Relaxed point defects in Mg2TeO5 (C2/c)

Each is one defect in a periodic cell, named by the atoms that it adds and removes. Nearby atoms may have rearranged, and its site needn't be the most stable one. Unless it was free, the lattice is the bulk crystal's, which may come from another functional.

Mg in place of one O atom (Mg25O59Te12, charge +3, atomic moments summing to 0.8 μB), loosely relaxed in r2SCAN:
96
Lattice="-10.3604 0 -0.0092 -2.4435 7.7293 -6.6451 -2.4435 -7.7293 -6.6451" pbc="T T T"
O -13.801 0.763 -12.272
Mg -12.011 0.006 -11.851
Mg -9.292 -0.108 -11.732
O -10.83 1.69 -11.629
O -5.467 -0.804 -11.524
O -12.979 -1.618 -10.955
O -7.761 0.832 -10.927
Mg -14.125 0.037 -10.461
O -10.574 -0.845 -10.319
O -5.368 -3.442 -10.226
O -5.259 1.601 -10.146
Te -11.497 -2.476 -10.029
Te -11.552 2.6 -9.972
Te -6.413 0.098 -9.884
O -12.479 -4.068 -9.787
O -7.251 -1.566 -9.68
O -12.519 0.933 -9.661
O -10.05 -3.228 -9.101
O -10.109 1.869 -9.022
O -4.829 4.325 -8.997
O -4.849 -0.64 -8.944
Mg -10.604 -5.012 -8.389
Mg -10.754 0.093 -8.405
Mg -10.726 5.246 -8.441
Mg -3.152 -4.999 -8.292
O -7 -4.174 -8.292
Mg -5.537 -2.464 -8.341
O -12.205 -1.58 -8.34
O -7.042 1.039 -8.286
O -12.202 3.513 -8.306
Mg -8.472 -2.444 -8.211
Mg -5.444 2.613 -8.246
Mg -3.262 5.231 -8.206
Mg -8.618 2.597 -7.991
Mg -3.215 0.095 -7.878
O -9.014 4.512 -7.768
O -9.051 -5.96 -7.592
O -3.932 -3.292 -7.574
O -9.117 -0.648 -7.626
O -3.92 1.844 -7.426
O -11.898 -4.195 -7.021
O -6.787 3.484 -7.007
O -6.784 -1.61 -6.924
O -11.907 0.946 -6.904
O -11.844 6.126 -6.912
O -6.501 -6.583 -6.767
Te -2.461 -2.568 -6.654
Te -7.594 5.187 -6.715
Te -7.712 -5.067 -6.63
Te -7.705 0.015 -6.594
Te -2.434 2.611 -6.589
O -8.444 6.87 -6.476
O -3.296 -6.064 -6.396
O -8.748 -3.505 -6.435
O -8.626 1.645 -6.261
O -3.346 4.264 -6.308
O -3.407 -0.956 -6.248
O -11.359 -1.825 -5.759
O -11.3 3.348 -5.75
Mg -4.97 -5.56 -5.679
O -6.327 -4.245 -5.652
O -6.231 0.749 -5.691
O -6.171 5.842 -5.677
Mg -12.192 -5.111 -5.139
Mg -12.037 -0.084 -5.054
O -8.413 4.333 -5.069
Mg -12.051 5.045 -5.097
O -3.112 -3.489 -5.018
Mg -6.931 -2.528 -4.985
O -8.39 -0.909 -4.979
Mg -6.904 2.524 -5.044
Mg -9.828 -2.655 -4.874
Mg -4.603 -0.005 -4.868
O -3.075 1.697 -4.911
Mg -9.788 2.524 -4.832
Mg -4.577 5.06 -4.85
O -10.56 -4.427 -4.271
O -5.27 3.288 -4.259
O -5.315 -1.753 -4.203
O -10.505 0.782 -4.2
O -8.191 -3.491 -3.637
O -2.814 -0.94 -3.575
O -8.124 1.696 -3.579
Te -3.771 -2.52 -3.345
Te -9.043 0.03 -3.309
Te -3.812 2.619 -3.28
O -9.981 -1.604 -3.008
O -4.684 0.944 -2.99
O -7.583 -0.73 -2.428
O -2.372 1.926 -2.292
Mg -3.043 0.114 -1.757
Mg -5.96 0.041 -1.722
O -4.408 -1.562 -1.627
O -9.656 0.95 -1.633
O -1.476 -0.724 -0.87
Te -10.343 0.012 -0.035

Mg in place of one Te atom (Mg25O60Te11, charge -4), loosely relaxed in r2SCAN:
96
Lattice="-10.3604 0 -0.0092 -2.4435 7.7293 -6.6451 -2.4435 -7.7293 -6.6451" pbc="T T T"
O -13.644 0.744 -12.414
Mg -9.282 -0.09 -11.739
Mg -12.25 -0.099 -11.592
O -10.723 1.655 -11.629
O -5.597 -1.022 -11.516
O -12.873 -1.869 -10.908
O -7.728 0.722 -10.856
O -5.339 -3.511 -10.271
O -10.485 -0.957 -10.263
O -5.307 1.608 -10.197
Te -11.433 -2.589 -9.965
Te -6.209 -0.058 -10.025
Te -11.465 2.566 -9.981
O -12.315 0.894 -9.656
O -7.147 3.509 -9.692
O -7.207 -1.66 -9.605
O -9.978 -3.327 -9.029
O -9.98 1.858 -9.042
O -4.772 4.449 -9.021
O -4.817 -0.732 -8.928
Mg -10.727 -5.129 -8.401
Mg -5.501 -2.505 -8.411
Mg -10.679 0.089 -8.428
Mg -5.458 2.653 -8.44
Mg -10.696 5.267 -8.363
O -6.926 -4.204 -8.291
O -12.096 -1.627 -8.31
O -6.95 0.911 -8.295
Mg -8.351 2.627 -8.256
O -12.122 3.434 -8.322
Mg -8.397 -2.494 -8.203
Mg -3.198 0.068 -8.215
Mg -3.207 -5.204 -8.065
Mg -3.178 5.427 -8.069
O -9.041 -5.831 -7.651
O -3.867 -3.285 -7.63
O -9.093 -0.724 -7.592
O -3.892 1.82 -7.595
O -9.047 4.4 -7.631
O -6.676 3.498 -6.953
O -11.874 5.908 -7.024
O -6.72 -6.779 -6.931
O -11.808 -4.146 -6.948
O -6.705 -1.656 -6.913
O -11.88 0.928 -6.94
Te -2.448 2.581 -6.65
Te -7.614 5.137 -6.663
Te -7.632 -5.137 -6.638
Te -12.798 -2.581 -6.65
Te -7.623 0 -6.65
O -3.365 -0.928 -6.36
O -8.541 1.656 -6.387
O -3.439 4.146 -6.353
O -8.526 6.779 -6.37
O -3.372 -5.909 -6.277
O -8.569 -3.498 -6.347
O -6.199 -4.4 -5.669
O -11.354 -1.82 -5.705
O -6.153 0.724 -5.709
O -11.379 3.285 -5.671
O -6.206 5.831 -5.649
Mg -12.068 -5.428 -5.232
Mg -12.038 5.204 -5.235
Mg -12.047 -0.069 -5.085
Mg -6.849 2.494 -5.098
O -3.124 -3.434 -4.978
Mg -6.895 -2.627 -5.045
O -8.297 -0.911 -5.005
O -3.15 1.627 -4.99
O -8.32 4.204 -5.01
Mg -4.549 -5.266 -4.938
Mg -9.787 -2.653 -4.86
Mg -4.567 -0.089 -4.873
Mg -9.744 2.506 -4.889
Mg -4.519 5.129 -4.9
O -10.429 0.732 -4.372
O -10.474 -4.449 -4.279
O -5.265 -1.858 -4.259
O -5.268 3.327 -4.272
O -8.039 1.66 -3.696
O -8.099 -3.508 -3.608
O -2.931 -0.894 -3.644
Te -3.78 -2.566 -3.319
Te -9.036 0.059 -3.275
Te -3.813 2.589 -3.335
O -9.939 -1.607 -3.104
O -4.761 0.957 -3.037
O -9.907 3.511 -3.029
O -7.517 -0.721 -2.444
O -2.373 1.869 -2.392
O -9.649 1.023 -1.785
O -4.523 -1.655 -1.672
Mg -2.996 0.099 -1.708
Mg -5.964 0.09 -1.561
O -1.603 -0.745 -0.886
Mg 0 0 -0.001

Te in place of one O atom (Mg24O59Te13, charge +2), loosely relaxed in r2SCAN:
96
Lattice="-10.3604 0 -0.0092 -2.4435 7.7293 -6.6451 -2.4435 -7.7293 -6.6451" pbc="T T T"
O -13.836 0.657 -12.285
Mg -9.343 -0.097 -11.819
O -5.626 -1.009 -11.669
O -10.734 1.635 -11.692
Mg -12.172 -0.078 -11.555
O -7.783 0.742 -11.057
O -12.89 -1.799 -10.884
O -10.483 -0.946 -10.293
Te -11.427 -2.575 -10.006
Te -6.39 -0.004 -9.955
Te -11.348 2.563 -10.03
O -6.976 3.377 -9.843
O -7.27 -1.654 -9.701
O -12.296 0.935 -9.686
Te -5.11 2.406 -9.383
O -9.962 -3.346 -9.122
O -9.912 1.853 -9.072
O -4.776 4.532 -9.109
O -4.848 -0.762 -9.023
Mg -10.699 -5.063 -8.443
O -7.044 -4.232 -8.43
Mg -5.537 -2.499 -8.39
Mg -10.597 0.082 -8.445
Mg -10.652 5.201 -8.424
O -12.076 -1.65 -8.329
Mg -3.152 -0.098 -8.332
O -7.33 0.775 -8.322
O -12.024 3.5 -8.333
Mg -3.206 -5.07 -8.249
Mg -8.457 -2.478 -8.219
Mg -8.297 2.594 -8.183
Mg -3.161 5.247 -8.191
O -9.02 4.396 -7.697
O -9.147 -5.907 -7.612
O -3.892 -3.292 -7.63
O -3.627 1.682 -7.599
O -9.207 -0.829 -7.421
O -6.74 -6.782 -7.031
O -11.871 -4.191 -7.03
O -6.72 -1.608 -6.914
O -11.596 0.959 -6.852
O -6.745 3.488 -6.907
O -11.94 6.022 -6.94
Te -7.683 -5.151 -6.733
Te -12.799 -2.555 -6.697
Te -12.572 2.546 -6.697
Te -7.642 5.142 -6.677
Te -7.713 -0.007 -6.62
Te -2.475 7.685 -6.619
Mg -5.057 2.573 -6.525
O -3.489 4.009 -6.495
O -8.598 -3.518 -6.414
O -3.328 -0.896 -6.408
O -8.553 6.783 -6.401
O -3.311 -6.071 -6.313
O -8.593 1.643 -6.251
O -6.22 -4.374 -5.855
O -6.136 0.87 -5.828
O -6.174 5.862 -5.763
O -11.373 -1.895 -5.684
O -11.314 3.418 -5.664
Mg -11.872 -5.186 -5.333
Mg -4.702 -5.267 -5.165
O -3.159 -3.442 -5.063
Mg -6.91 -2.655 -5.145
Mg -12.011 -0.108 -5.115
O -3.127 1.662 -5.057
Mg -4.6 -0.099 -4.962
O -8.363 4.231 -5.025
Mg -12.042 5.147 -5.002
Mg -9.743 -2.645 -4.916
O -8.253 -0.906 -4.922
Mg -7.093 2.504 -4.93
Mg -4.584 5.119 -4.882
Mg -9.827 2.454 -4.839
O -5.262 3.221 -4.524
O -10.369 -4.44 -4.314
O -5.31 -1.873 -4.312
O -10.475 0.694 -4.198
O -8.018 -3.512 -3.666
O -2.923 -0.87 -3.676
O -2.979 4.236 -3.68
O -8.115 1.616 -3.546
Te -3.813 -2.499 -3.417
Te -3.835 2.567 -3.39
Te -9.02 -0.031 -3.267
O -4.783 0.946 -3.121
O -9.933 3.524 -3.062
O -9.911 -1.691 -3.037
O -2.391 1.882 -2.409
O -7.565 -0.743 -2.333
Mg -3.055 0.099 -1.796
O -4.488 -1.683 -1.733
Mg -5.959 0.083 -1.606
O -9.694 0.902 -1.618
O -1.474 -0.714 -0.971

Te in place of one O atom (Mg24O59Te13, charge +4), loosely relaxed in r2SCAN:
96
Lattice="-10.3604 0 -0.0092 -2.4435 7.7293 -6.6451 -2.4435 -7.7293 -6.6451" pbc="T T T"
Te -4.964 0.029 -13.23
O -13.872 0.825 -12.217
Mg -9.337 -0.091 -11.729
O -10.918 1.686 -11.7
O -5.609 -0.973 -11.648
Mg -12.265 -0.17 -11.559
O -7.77 0.784 -10.967
O -13.002 -1.826 -10.851
O -10.675 -0.837 -10.267
Te -11.526 -2.548 -9.972
Te -11.265 2.612 -10
Te -6.295 0.084 -9.898
Te -4.129 2.326 -9.862
O -12.631 1.162 -9.758
O -7.176 3.399 -9.791
O -7.219 -1.566 -9.631
O -9.99 -3.258 -9.151
O -9.964 1.747 -9.046
O -4.803 -0.757 -8.937
O -4.746 4.129 -8.918
Mg -10.746 -5.018 -8.677
O -7.099 -4.245 -8.451
Mg -5.502 -2.492 -8.373
Mg -10.608 -0.025 -8.359
O -12.035 3.484 -8.355
Mg -10.665 5.303 -8.36
O -12.137 -1.679 -8.266
O -7.142 0.865 -8.271
Mg -3.241 -5.109 -8.23
Mg -8.436 -2.472 -8.231
Mg -8.273 2.609 -8.21
Mg -3.179 5.321 -8.236
Mg -3.202 -0.154 -8.066
O -3.88 1.847 -7.861
O -9.107 4.398 -7.657
O -9.251 -5.879 -7.57
O -3.908 -3.357 -7.514
O -9.156 -0.832 -7.454
O -11.822 -4.248 -7.061
O -6.811 -6.799 -7.031
O -11.888 0.866 -7.035
O -6.757 -1.686 -6.894
Mg -5.073 3.115 -6.905
O -6.875 3.491 -6.871
O -11.889 6.136 -6.899
Te -7.648 -5.132 -6.792
Te -12.608 2.548 -6.699
Te -2.431 -2.68 -6.577
Te -7.679 -0.018 -6.627
Te -7.746 5.157 -6.624
O -3.384 4.079 -6.497
O -3.503 -6.114 -6.424
O -8.768 -3.636 -6.405
O -8.628 6.814 -6.396
O -8.631 1.602 -6.312
O -3.33 -1.002 -6.237
Mg -10.479 -5.211 -6.054
O -6.261 -4.386 -5.82
O -6.175 0.782 -5.776
O -11.341 -1.931 -5.682
O -11.306 3.35 -5.702
O -6.264 5.841 -5.678
Mg -4.66 -5.219 -5.077
Mg -6.818 -2.621 -5.076
O -3.122 1.625 -5.148
Mg -12.101 5.121 -5.066
Mg -12.072 -0.207 -5.017
Mg -7.028 2.461 -5.043
O -8.453 4.263 -4.998
O -3.097 -3.575 -4.919
Mg -9.679 -2.501 -4.896
O -8.286 -0.928 -4.928
Mg -4.669 -0.146 -4.942
Mg -9.789 2.454 -4.856
Mg -4.644 5.226 -4.741
O -5.235 3.252 -4.591
O -10.4 -4.334 -4.246
O -5.255 -1.876 -4.239
O -10.495 0.677 -4.236
O -7.995 -3.486 -3.655
O -2.992 4.236 -3.675
O -8.121 1.625 -3.645
O -2.794 -1.124 -3.471
Te -3.842 2.557 -3.458
Te -3.861 -2.675 -3.297
Te -9.027 -0.01 -3.284
O -4.77 0.925 -3.152
O -9.892 -1.687 -3.013
O -9.961 3.508 -3.049
O -2.418 1.856 -2.472
O -7.552 -0.705 -2.376
Mg -3.043 0.068 -1.773
O -4.47 -1.759 -1.634
Mg -5.976 0.088 -1.608
O -9.678 0.925 -1.633
O -1.479 -0.744 -0.941

Te in place of one O atom (Mg24O59Te13, charge +6), loosely relaxed in r2SCAN:
96
Lattice="-10.3604 0 -0.0092 -2.4435 7.7293 -6.6451 -2.4435 -7.7293 -6.6451" pbc="T T T"
O -13.873 0.816 -12.24
Mg -9.354 -0.078 -11.753
O -10.957 1.698 -11.679
O -5.676 -0.905 -11.56
Mg -12.257 -0.176 -11.62
O -7.651 0.843 -10.948
O -13.009 -1.783 -10.829
O -10.665 -0.814 -10.284
Te -11.514 -2.535 -10.001
Te -11.246 2.59 -9.96
Te -6.51 -0.176 -9.906
Te -4.081 2.463 -9.833
O -7.019 3.368 -9.784
O -7.382 -1.762 -9.674
O -12.651 1.211 -9.739
O -10 -3.27 -9.174
O -9.915 1.734 -9.051
O -4.548 4.208 -9.127
O -4.915 -0.623 -9.047
Mg -10.757 -5.017 -8.681
O -7.067 -4.243 -8.391
O -7.064 0.839 -8.365
Mg -3.234 -5.087 -8.265
Mg -5.515 -2.559 -8.338
O -12.128 -1.648 -8.295
Mg -10.605 -0.031 -8.341
O -12.03 3.498 -8.335
Mg -10.642 5.308 -8.294
Mg -8.515 -2.543 -8.159
Mg -8.191 2.629 -8.239
Mg -3.175 5.332 -8.151
Mg -3.196 -0.119 -8.134
O -3.862 1.88 -7.904
O -9.019 4.391 -7.712
O -9.246 -5.868 -7.554
O -3.896 -3.33 -7.569
O -9.094 -0.799 -7.498
O -11.821 -4.227 -7.089
O -6.795 -6.79 -6.973
O -11.886 0.901 -7.026
O -6.71 -1.66 -6.9
O -6.742 3.496 -6.86
O -11.952 6.125 -6.834
Te -7.652 -5.135 -6.748
Te -12.626 2.576 -6.686
Te -7.665 5.145 -6.656
Te -2.522 -7.654 -6.599
Te -12.78 -2.648 -6.634
Te -7.649 -0.016 -6.61
Mg -5.107 2.58 -6.532
O -3.497 4.025 -6.488
O -3.498 -6.075 -6.436
O -8.789 -3.636 -6.363
O -8.566 1.619 -6.351
O -8.605 6.785 -6.437
O -3.354 -0.982 -6.312
Mg -10.506 -5.204 -6.057
O -6.109 0.849 -5.822
O -6.283 -4.389 -5.749
O -11.331 -1.904 -5.721
O -11.33 3.381 -5.688
O -6.25 5.88 -5.659
O -3.221 1.644 -5.181
Mg -4.583 -5.108 -5.123
Mg -6.846 -2.615 -5.051
Mg -12.065 -0.187 -5.056
O -3.098 -3.535 -4.986
Mg -7.118 2.542 -4.979
O -8.445 4.268 -5.033
Mg -12.086 5.122 -4.999
O -8.256 -0.92 -4.937
Mg -4.638 -0.177 -4.897
Mg -9.816 2.455 -4.872
Mg -4.655 5.072 -4.893
Mg -9.722 -2.501 -4.844
O -5.289 3.195 -4.503
O -10.484 0.672 -4.27
O -10.533 -4.369 -4.186
O -5.267 -1.906 -4.221
O -8.078 -3.48 -3.66
O -3.023 4.236 -3.668
O -8.137 1.614 -3.64
O -2.825 -1.061 -3.545
Te -3.861 2.544 -3.406
Te -3.812 -2.654 -3.334
Te -9.042 -0.012 -3.277
O -4.764 0.905 -3.098
O -9.967 3.529 -3.085
O -9.917 -1.671 -2.989
O -2.401 1.849 -2.487
O -7.576 -0.705 -2.358
Mg -3.049 0.064 -1.774
O -4.357 -1.779 -1.643
Mg -5.994 0.095 -1.603
O -9.7 0.932 -1.64
O -1.501 -0.731 -0.884

Te in place of one O atom (Mg24O59Te13, charge -2), loosely relaxed in r2SCAN:
96
Lattice="-10.3604 0 -0.0092 -2.4435 7.7293 -6.6451 -2.4435 -7.7293 -6.6451" pbc="T T T"
Te -4.852 0.088 -13.197
Mg -9.289 -0.12 -11.774
Mg -12.167 -0.026 -11.564
O -10.688 1.647 -11.631
O -5.774 -1.336 -11.412
O -7.694 0.661 -11.013
O -12.917 -1.769 -10.898
O -10.495 -0.939 -10.309
Te -11.451 -2.552 -10.004
Te -4.791 1.771 -9.989
Te -11.347 2.58 -9.956
Te -6.398 -0.28 -9.942
O -7.289 3.608 -9.842
O -7.483 -1.781 -9.605
O -12.217 0.919 -9.619
O -9.995 -3.325 -9.114
O -9.881 1.853 -9.046
O -4.822 4.595 -8.934
O -4.995 -0.985 -8.829
Mg -10.661 -5.103 -8.484
Mg -10.657 0.102 -8.404
Mg -3.21 -5.044 -8.283
O -6.974 -4.255 -8.311
O -12.104 -1.584 -8.346
Mg -3.33 -0.03 -8.343
O -7.219 0.724 -8.331
Mg -8.219 2.603 -8.286
O -12.069 3.435 -8.29
Mg -10.68 5.232 -8.35
Mg -5.59 -2.693 -8.246
Mg -8.514 -2.543 -8.107
Mg -3.151 5.391 -8.14
O -9.01 -5.841 -7.722
O -3.831 -3.254 -7.626
Mg -5.011 3.136 -7.63
O -9.063 4.363 -7.633
O -9.233 -0.822 -7.432
O -3.753 1.661 -7.377
O -11.721 -4.006 -7.112
O -6.721 -6.82 -6.952
O -11.906 5.922 -6.961
O -6.82 -1.731 -6.876
O -6.751 3.481 -6.922
O -11.613 0.983 -6.807
Te -7.635 -5.173 -6.659
Te -12.777 -2.498 -6.675
Te -7.672 5.147 -6.672
Te -7.705 -0.055 -6.635
Te -12.664 2.518 -6.596
O -3.256 -5.753 -6.458
O -3.535 4.032 -6.468
O -3.299 -0.849 -6.395
O -8.563 6.783 -6.372
O -8.613 -3.577 -6.328
O -8.556 1.631 -6.323
O -10.904 -6.802 -6.068
O -6.17 -4.403 -5.771
O -6.19 0.694 -5.777
O -11.331 -1.831 -5.678
O -6.191 5.811 -5.741
Mg -11.683 -5.136 -5.576
O -11.367 3.4 -5.606
Mg -6.929 2.416 -5.094
Mg -4.544 -5.238 -5.038
O -3.1 -3.375 -5.029
Mg -6.832 -2.669 -5.02
Mg -12.014 -0.088 -5.048
Mg -4.552 -0.047 -4.965
O -8.366 4.233 -5.026
Mg -12.107 5.163 -5.043
Mg -9.72 -2.613 -4.859
O -8.305 -0.937 -4.927
O -3.036 1.611 -4.91
Mg -9.763 2.486 -4.914
Mg -4.664 4.972 -4.804
O -10.353 -4.405 -4.26
O -5.251 -1.772 -4.326
O -10.434 0.734 -4.268
O -5.285 3.166 -4.332
O -8.023 -3.485 -3.583
O -2.905 -0.903 -3.632
O -8.054 1.634 -3.638
O -2.958 4.143 -3.59
Te -3.822 -2.55 -3.367
Te -9.011 0.013 -3.284
Te -3.831 2.507 -3.316
O -4.751 0.878 -3.051
O -9.944 3.537 -3.1
O -9.923 -1.639 -3.043
O -7.556 -0.728 -2.355
O -2.404 1.845 -2.311
Mg -3.045 0.052 -1.758
O -4.559 -1.651 -1.686
O -9.679 0.996 -1.738
Mg -5.956 0.07 -1.573
O -1.45 -0.63 -1

Te in place of one O atom (Mg24O59Te13, charge -4), loosely relaxed in r2SCAN:
96
Lattice="-10.3604 0 -0.0092 -2.4435 7.7293 -6.6451 -2.4435 -7.7293 -6.6451" pbc="T T T"
Mg -9.224 -0.152 -11.747
O -5.731 -1.053 -11.568
O -10.613 1.626 -11.393
Mg -11.91 -0.155 -11.172
O -13.101 -1.634 -10.963
O -7.695 0.753 -10.9
O -5.283 1.61 -10.354
O -10.336 -0.774 -10.179
Te -11.436 -2.603 -9.982
Te -6.26 -0.029 -9.991
Te -11.384 2.583 -9.918
O -7.132 3.47 -9.694
O -7.198 -1.636 -9.605
O -12.378 0.99 -9.577
O -4.764 4.38 -9.12
O -9.845 -3.377 -9.03
O -4.815 -0.688 -9.005
O -10.015 1.903 -8.819
Mg -10.711 -5.023 -8.632
Mg -5.515 -2.475 -8.467
Mg -5.468 2.628 -8.467
O -6.839 -4.095 -8.425
Mg -10.652 0.08 -8.361
Mg -10.671 5.223 -8.373
O -6.903 0.945 -8.337
O -12.155 3.493 -8.296
Mg -3.249 -5.047 -8.244
Mg -8.39 -2.513 -8.158
O -12.142 -1.451 -8.17
Mg -3.203 0.082 -8.195
Mg -8.332 2.637 -8.23
Mg -3.187 5.177 -8.244
O -9.141 -5.933 -7.82
O -3.897 -3.206 -7.684
O -9.018 4.409 -7.674
O -9.043 -0.714 -7.566
O -3.911 1.83 -7.604
O -12.032 5.912 -7.075
O -11.922 -4.094 -6.963
O -6.624 3.451 -7.029
O -6.624 -7.034 -6.936
O -6.601 -1.586 -6.932
O -11.913 0.936 -6.904
Te -2.482 -2.475 -6.686
Te -7.581 -0.003 -6.651
Te -7.435 -5.091 -6.583
Te -2.47 2.572 -6.638
Te -7.581 5.052 -6.637
Te -10.572 -6.716 -6.509
O -3.569 -6.002 -6.486
O -8.487 1.638 -6.387
O -3.462 4.15 -6.378
O -8.494 -3.298 -6.284
O -3.452 -0.884 -6.29
O -8.485 6.661 -6.312
O -5.958 -4.227 -5.667
O -6.134 0.747 -5.71
O -11.372 3.305 -5.715
O -11.424 -1.839 -5.625
O -6.15 5.749 -5.646
Mg -12.045 5.124 -5.167
Mg -6.888 -2.614 -5.067
Mg -12.091 -0.065 -5.077
Mg -6.876 2.476 -5.113
O -8.264 4.016 -5.139
Mg -12.069 -4.976 -5.037
O -3.17 -3.46 -5.003
O -8.229 -0.919 -4.987
O -3.149 1.634 -4.986
Mg -4.532 -5.238 -4.918
Mg -9.759 -2.637 -4.95
Mg -9.759 2.472 -4.917
Mg -4.594 -0.065 -4.839
Mg -4.553 5.032 -4.847
O -10.38 0.629 -4.524
O -5.273 3.261 -4.317
O -10.399 -4.363 -4.201
O -5.294 -1.816 -4.198
O -8.08 1.564 -3.679
O -2.88 4.219 -3.714
O -2.906 -0.929 -3.605
O -7.998 -3.519 -3.535
Te -9.053 -0.037 -3.365
Te -3.82 -2.585 -3.326
Te -3.824 2.605 -3.333
O -9.943 -1.701 -3.142
O -4.744 0.944 -3.032
O -9.951 3.266 -3.048
O -7.579 -0.752 -2.401
O -2.382 1.843 -2.426
O -10.139 0.752 -1.961
Mg -3.069 0.081 -1.773
O -4.451 -1.718 -1.667
Mg -5.876 0.021 -1.545
O -1.631 -0.891 -0.919
Te -0.191 -0.045 -0.069

Te in place of one O atom (Mg24O59Te13, charge +3, atomic moments summing to 0.9 μB), loosely relaxed in r2SCAN:
96
Lattice="-10.3604 0 -0.0092 -2.4435 7.7293 -6.6451 -2.4435 -7.7293 -6.6451" pbc="T T T"
Te -4.942 0.023 -13.246
O -13.842 0.8 -12.257
O -5.597 -0.969 -11.66
Mg -9.332 -0.09 -11.71
O -10.91 1.699 -11.689
Mg -12.25 -0.149 -11.54
O -7.756 0.78 -10.972
O -12.986 -1.826 -10.87
O -10.667 -0.836 -10.258
Te -11.523 -2.546 -9.97
Te -11.302 2.653 -9.987
Te -6.289 0.047 -9.917
Te -4.244 2.291 -9.896
O -12.648 1.183 -9.757
O -7.15 3.391 -9.793
O -7.228 -1.596 -9.671
O -9.993 -3.256 -9.141
O -4.802 -0.826 -8.985
O -9.991 1.77 -9.042
O -4.745 4.173 -8.979
Mg -10.742 -5.019 -8.67
O -7.108 -4.245 -8.43
Mg -5.508 -2.535 -8.385
O -12.01 3.569 -8.38
Mg -10.651 5.29 -8.38
O -12.153 -1.676 -8.28
Mg -10.615 -0.009 -8.349
O -7.149 0.838 -8.289
Mg -3.234 -5.114 -8.222
Mg -8.428 -2.477 -8.243
Mg -8.265 2.602 -8.225
Mg -3.156 5.297 -8.222
Mg -3.24 -0.113 -8.079
O -4.173 1.765 -8.069
O -9.083 4.397 -7.659
O -9.261 -5.872 -7.55
O -3.908 -3.367 -7.534
O -9.148 -0.832 -7.465
O -11.825 -4.235 -7.059
O -6.819 -6.804 -6.994
O -11.849 0.796 -6.983
O -6.754 -1.697 -6.91
Mg -5.027 3.114 -6.919
O -6.842 3.492 -6.869
O -11.872 6.135 -6.916
Te -7.652 -5.133 -6.766
Te -2.448 -2.662 -6.591
Te -7.665 -0.025 -6.636
Te -12.568 2.554 -6.644
Te -7.727 5.154 -6.62
O -3.474 -6.117 -6.408
O -8.757 -3.62 -6.409
O -3.445 4.215 -6.445
O -8.626 6.803 -6.387
O -3.365 -1.001 -6.264
O -8.605 1.603 -6.319
Mg -10.497 -5.203 -6.036
O -6.249 -4.381 -5.82
O -6.16 0.757 -5.77
O -11.36 -1.922 -5.683
O -11.267 3.38 -5.663
O -6.256 5.846 -5.666
Mg -4.653 -5.219 -5.084
Mg -6.817 -2.62 -5.084
Mg -12.108 5.131 -5.062
O -3.149 -3.536 -4.956
Mg -12.075 -0.186 -5.029
O -3.111 1.545 -4.991
Mg -7.002 2.447 -5.05
O -8.432 4.256 -4.993
Mg -9.688 -2.496 -4.905
O -8.285 -0.925 -4.938
Mg -4.636 -0.134 -4.885
Mg -9.757 2.459 -4.852
Mg -4.604 5.178 -4.8
O -5.225 3.218 -4.566
O -10.379 -4.303 -4.269
O -5.276 -1.87 -4.215
O -10.484 0.692 -4.242
O -7.967 -3.475 -3.669
O -2.977 4.201 -3.655
O -8.108 1.63 -3.648
O -2.839 -1.08 -3.5
Te -3.841 2.524 -3.42
Te -3.855 -2.664 -3.305
Te -9.021 -0.005 -3.29
O -4.807 0.919 -3.077
O -9.895 -1.669 -3.027
O -9.953 3.508 -3.047
O -7.551 -0.7 -2.375
O -2.439 1.856 -2.377
Mg -3.056 0.054 -1.75
O -4.453 -1.757 -1.624
Mg -5.988 0.091 -1.578
O -9.67 0.938 -1.646
O -1.456 -0.735 -0.967
